Relaxed structures from a DFT study of gaseous In(NCO)2; name: bis(isocyanato)indium

They can include metastable forms and fragments. An ion may have rearranged or come apart. Learned potentials proposed many of the starting structures.

The neutral form of In(NCO)2 (2 C, 1 In, 2 N and 2 O atoms, doublet), relaxed in ωB97X-D3(BJ):
7
pbc="F F F"
In -0.546 0.476 -0.293
O 0.286 2.428 3.205
C 0.333 1.645 2.338
N 0.429 0.805 1.476
O -0.441 -2.366 -3.234
C -0.185 -1.776 -2.257
N 0.125 -1.212 -1.235

The cation of In(NCO)2 (2 C, 1 In, 2 N and 2 O atoms, charge +1, singlet), relaxed in ωB97X-D3(BJ):
7
pbc="F F F"
In 0.032 0.164 -0.405
O -3.826 -0.732 0.201
C -2.839 -0.355 -0.245
N -1.831 0.077 -0.797
O 3.718 0.177 1.164
C 2.822 0.271 0.454
N 1.923 0.399 -0.372

The anion of In(NCO)2 (2 C, 1 In, 2 N and 2 O atoms, charge -1, singlet), relaxed in ωB97X-D3(BJ):
7
pbc="F F F"
In -0.98 0.8 -0.512
O 0.572 2.28 3.235
C 0.398 1.577 2.282
N 0.246 0.86 1.344
O -0.109 -2.579 -3.054
C -0.086 -1.832 -2.119
N -0.042 -1.106 -1.176
